Relaxed surfaces of MnTi2W10Re3 (R-3m)

Miller indices refer to the conventional cell with roughly a = 8.9 Å, c = 10.9 Å. A slab's termination, or an adsorbate's site, needn't be the most stable one. Unless it was free, the lattice is the bulk crystal's, which may come from another functional.

A (01-12) slab (3 Mn, 9 Re, 6 Ti and 30 W atoms, net moment 7.8 μB), relaxed in r2SCAN with the first 16 atoms held:
48
Lattice="6.2727 0 0 0 8.8635 0 0 0 25.8518" pbc="T T F"
W 3.126 0 11.81
Re 6.262 0 11.81
W 1.557 2.217 11.809
W 4.695 2.217 11.81
W 3.126 4.432 11.81
Mn 6.262 4.432 11.81
W 1.557 6.647 11.809
W 4.695 6.647 11.81
Ti 1.562 0 14.016
W 4.69 0 14.03
Re 3.121 2.216 14.029
W 6.257 2.216 14.029
W 1.551 4.432 14.028
Ti 4.679 4.432 14.043
Re 3.121 6.648 14.029
W 6.257 6.648 14.029
Mn 6.259 0 7.344
W 3.106 0 7.402
W 4.689 2.244 7.441
W 1.573 2.259 7.446
W 3.151 4.432 7.391
W 1.573 6.605 7.446
W 4.689 6.62 7.441
Re 0.005 4.432 7.475
W 1.58 0 9.578
Ti 4.682 0 9.592
Re 3.135 2.228 9.568
W 6.271 2.202 9.581
Ti 1.571 4.432 9.589
W 4.698 4.432 9.586
Re 3.135 6.636 9.568
W 6.271 6.662 9.581
W 3.108 0 16.25
Mn 6.254 0 16.239
W 1.537 2.228 16.277
W 4.693 2.199 16.277
W 3.121 4.432 16.253
Re 6.249 4.432 16.258
W 1.537 6.636 16.277
W 4.693 6.664 16.277
W 1.587 0 18.421
Re 3.109 2.206 18.357
W 6.253 2.183 18.386
W 4.675 4.432 18.402
Re 3.109 6.658 18.357
W 6.253 6.681 18.386
Ti 4.629 0 18.533
Ti 1.56 4.432 18.49

A (11-20) slab (3 Mn, 9 Re, 6 Ti and 30 W atoms, net moment 8 μB), relaxed in r2SCAN with the first 16 atoms held:
48
Lattice="6.2727 0 0 0.021 8.8783 0 0 0 25.8205" pbc="T T F"
W 1.568 0 11.804
W 4.705 0 11.804
W 0.005 2.22 11.803
Re 3.142 2.22 11.803
W 1.578 4.44 11.802
W 4.716 4.439 11.802
W 0.016 6.659 11.803
Re 3.152 6.659 11.803
Mn 0 0 14.019
W 3.136 0 14.019
Ti 1.583 2.233 14.019
W 4.711 2.219 14.019
Re 0.01 4.439 14.019
W 3.147 4.439 14.019
Ti 4.711 6.645 14.019
W 1.583 6.66 14.019
W 4.696 0.011 7.423
W 0.021 2.241 7.409
W 4.687 4.426 7.427
W 1.606 4.452 7.427
W 6.272 6.637 7.409
W 1.597 8.867 7.423
Re 3.148 2.225 7.461
Re 3.145 6.653 7.461
Re 0 0 9.559
W 3.136 0 9.579
W 1.562 2.222 9.557
Ti 4.706 2.206 9.587
Mn 0.01 4.439 9.593
W 3.147 4.439 9.577
Ti 1.588 6.672 9.587
W 4.731 6.656 9.557
W 4.701 0.017 16.239
W 0.006 2.239 16.242
Re 3.14 2.198 16.247
W 6.288 6.639 16.242
Re 3.154 6.68 16.247
W 1.592 8.862 16.239
W 4.7 4.422 16.253
W 1.594 4.457 16.253
Re 0 0 18.329
W 3.136 0 18.413
W 1.597 2.174 18.371
Mn 0.01 4.439 18.435
W 3.147 4.439 18.378
W 4.697 6.705 18.371
Ti 4.7 2.162 18.482
Ti 1.593 6.717 18.482

A (10-10) slab (4 Mn, 12 Re, 8 Ti and 40 W atoms, net moment 8.8 μB), relaxed in r2SCAN with the first 32 atoms held:
64
Lattice="8.8635 0 0 0 10.8828 0 0 0 23.6973" pbc="T T F"
Re 2.216 0 9.929
Re 6.648 0 9.929
W 2.215 2.721 9.93
W 6.649 2.721 9.93
W 2.216 5.441 9.929
W 6.648 5.441 9.929
W 2.217 8.162 9.929
W 6.647 8.162 9.929
Ti 0 0.89 11.209
W 4.432 0.907 11.21
Mn 0 3.628 11.209
Re 4.432 3.628 11.209
W 4.432 6.348 11.207
Ti 0 6.365 11.209
W 0 9.069 11.209
W 4.432 9.069 11.209
W 2.216 1.814 12.488
W 6.648 1.814 12.488
W 2.215 4.534 12.487
W 6.649 4.534 12.487
Re 2.216 7.255 12.488
Re 6.648 7.255 12.488
W 2.217 9.976 12.489
W 6.647 9.976 12.489
Re 0 0 13.767
Mn 4.432 0 13.767
W 0 2.721 13.766
Ti 4.432 2.737 13.767
W 0 5.441 13.767
W 4.432 5.441 13.767
Ti 4.432 8.146 13.767
W 0 8.162 13.769
W 2.209 0.789 7.529
W 6.654 0.789 7.529
W 2.159 6.219 7.537
W 6.705 6.219 7.537
W 2.183 8.947 7.516
W 6.68 8.947 7.516
Re 2.154 3.516 7.579
Re 6.71 3.516 7.579
W 0 1.732 8.611
W 4.432 1.786 8.621
W 0 4.489 8.624
Ti 4.432 4.48 8.579
Re 0 7.153 8.612
Mn 4.432 7.232 8.59
W 0 9.901 8.626
Ti 4.432 9.989 8.648
W 2.227 0.959 15.038
W 6.636 0.959 15.038
Re 2.255 3.665 15.043
Re 6.609 3.665 15.043
W 2.22 9.115 15.037
W 6.643 9.115 15.037
W 2.229 6.367 15.06
W 6.634 6.367 15.06
Re 4.432 7.347 16.115
W 4.432 10.109 16.128
W 0 1.949 16.159
W 4.432 1.898 16.201
Ti 0 4.558 16.229
W 4.432 4.64 16.171
Mn 0 7.364 16.208
Ti 0 10.164 16.221

A (12-32) slab (4 Mn, 12 Re, 8 Ti and 40 W atoms, net moment 8.9 μB), relaxed in r2SCAN with the first 32 atoms held:
64
Lattice="8.8784 0 0 0.0148 10.8586 0 0 0 23.7093" pbc="T T F"
Ti 2.237 0.911 9.946
W 6.663 0.905 9.937
Re 2.227 3.621 9.938
Re 6.666 3.621 9.938
Ti 2.217 6.33 9.93
W 6.669 6.336 9.939
W 2.234 9.05 9.938
W 6.674 9.05 9.938
W 0.007 1.812 11.218
W 4.447 1.812 11.218
W 0.011 4.526 11.219
W 4.45 4.528 11.218
Re 0.015 7.241 11.218
Mn 4.454 7.241 11.218
W 0.019 9.956 11.217
W 4.458 9.954 11.218
Re 2.227 0.003 12.498
Re 6.666 0.003 12.498
W 2.23 2.718 12.499
Ti 6.656 2.712 12.49
W 2.234 5.432 12.498
W 6.674 5.432 12.498
W 2.239 8.146 12.497
Ti 6.691 8.152 12.506
W 0.011 0.91 13.778
W 4.45 0.908 13.779
Mn 0.015 3.624 13.778
Re 4.454 3.624 13.778
W 0.019 6.337 13.778
W 4.458 6.339 13.777
W 0.022 9.053 13.778
W 4.461 9.053 13.778
Ti 6.593 9.828 7.442
W 2.2 1.745 7.512
W 2.235 4.398 7.54
Ti 6.661 4.413 7.468
W 2.283 9.824 7.548
W 6.691 1.691 7.551
Re 2.236 7.162 7.587
Re 6.664 7.156 7.62
W 4.454 2.659 8.633
W 0.03 5.386 8.642
W 0.013 8.097 8.625
W 4.455 8.115 8.621
Mn 0.035 10.803 8.621
W 8.879 2.699 8.668
W 4.431 5.382 8.665
Re 4.417 10.804 8.656
W 6.696 4.58 15.045
W 2.248 1.855 15.065
W 6.638 1.867 15.086
Ti 2.231 4.575 15.076
Re 2.241 7.271 15.07
Re 6.679 7.315 15.091
Ti 2.224 9.971 15.118
W 6.701 9.978 15.077
Re 8.842 0.117 16.129
W 0.013 2.834 16.127
W 4.451 2.917 16.15
W 4.509 5.57 16.197
W 8.847 5.554 16.193
W 0.026 8.229 16.174
W 4.457 8.181 16.154
Mn 4.519 0.133 16.328

A (10-14) slab (4 Mn, 12 Re, 8 Ti and 40 W atoms, net moment 9.1 μB), relaxed in r2SCAN with the first 32 atoms held:
64
Lattice="8.8635 0 0 0 10.8586 0 0 0 23.7312" pbc="T T F"
W 0 4.534 9.95
Ti 4.432 9.956 9.934
W 0 1.818 9.95
W 4.432 1.818 9.95
Ti 4.432 4.538 9.966
Mn 0 7.247 9.95
Re 4.432 7.247 9.95
W 0 9.961 9.95
W 2.217 0.914 11.232
W 6.647 0.914 11.232
Re 2.216 3.63 11.232
Re 6.648 3.63 11.232
W 2.215 6.345 11.232
W 6.649 6.345 11.232
W 2.216 9.059 11.232
W 6.648 9.059 11.232
Re 0 0.012 12.514
Mn 4.432 0.012 12.514
Ti 0 2.721 12.499
W 4.432 2.726 12.515
W 0 5.441 12.514
W 4.432 5.441 12.514
Ti 0 8.162 12.53
W 4.432 8.157 12.514
W 2.216 1.824 13.797
W 6.648 1.824 13.797
W 2.215 4.538 13.797
W 6.649 4.538 13.797
Re 2.216 7.253 13.797
Re 6.648 7.253 13.797
W 2.217 9.968 13.796
W 6.647 9.968 13.796
Mn 4.432 3.747 7.441
Ti 0 0.988 7.477
Ti 0 6.421 7.451
W 4.432 9.119 7.525
W 4.432 0.965 7.58
Re 0 3.723 7.617
W 4.432 6.542 7.564
W 0 9.176 7.562
W 2.196 2.741 8.643
W 6.667 2.741 8.643
Re 2.252 0.045 8.673
Re 6.612 0.045 8.673
W 2.237 5.483 8.667
W 6.627 5.483 8.667
W 2.194 8.199 8.673
W 6.669 8.199 8.673
W 0 0.884 15.11
Re 4.432 3.585 15.104
W 0 6.324 15.065
Ti 4.432 6.3 15.113
W 0 9.007 15.119
W 4.432 9.03 15.088
Ti 4.432 0.896 15.155
Mn 0 3.576 15.184
Re 2.175 10.78 16.147
Re 6.689 10.78 16.147
W 2.281 2.609 16.193
W 6.582 2.609 16.193
W 2.129 5.303 16.215
W 6.734 5.303 16.215
W 2.222 8.034 16.189
W 6.642 8.034 16.189

A (21-31) slab (4 Mn, 12 Re, 8 Ti and 40 W atoms, net moment 12 μB), relaxed in r2SCAN with the first 20 atoms held:
64
Lattice="6.2727 0 0 0.0314 14.0355 0 0 0 25.9549" pbc="T T F"
W 1.572 0.707 11.576
Ti 4.7 0.694 11.571
W 1.589 7.725 11.574
W 4.726 7.724 11.574
Mn 0.01 2.813 12.276
W 3.147 2.813 12.276
W 0.026 9.83 12.276
Re 3.163 9.83 12.276
Ti 1.593 4.932 12.981
W 4.721 4.918 12.977
W 1.599 11.936 12.978
W 4.737 11.936 12.978
W 0.005 0.007 13.678
Re 3.142 0.007 13.678
Re 0.021 7.025 13.678
W 3.157 7.025 13.678
W 1.578 2.114 14.378
W 4.716 2.113 14.377
W 1.593 9.132 14.379
Ti 4.721 9.118 14.374
Ti 1.582 2.165 7.462
W 4.714 2.246 7.579
W 3.129 4.168 8.106
Re 0.04 4.146 8.168
W 6.284 11.329 8.226
Re 3.157 11.318 8.286
Ti 4.706 6.242 8.732
W 4.732 13.272 8.748
W 1.609 6.227 8.832
W 1.599 13.26 8.787
Mn 0.039 8.405 9.422
W 0.005 1.373 9.46
Re 3.131 1.384 9.451
W 3.138 8.391 9.486
W 4.728 10.5 10.147
W 1.582 3.49 10.195
W 4.716 3.517 10.199
Ti 1.597 10.535 10.19
W 0.014 5.632 10.87
Re 3.156 5.614 10.862
Re 0.028 12.635 10.885
W 3.172 12.638 10.881
W 0.017 4.221 15.108
Re 3.165 4.209 15.083
Mn 0.031 11.223 15.056
W 3.168 11.229 15.068
Ti 1.613 13.344 15.748
W 4.711 6.348 15.814
W 1.59 6.358 15.795
W 4.757 13.316 15.752
Re 0.016 1.411 16.513
W 3.153 1.42 16.516
W 0.041 8.453 16.509
Re 3.193 8.484 16.452
W 1.623 3.575 17.126
W 1.643 10.53 17.101
W 4.71 10.54 17.094
Ti 4.703 3.521 17.242
W 3.08 5.671 17.726
W 0.039 12.623 17.826
Re 3.156 12.661 17.779
Mn 0.035 5.691 17.904
W 4.727 0.491 18.416
W 1.544 0.62 18.385
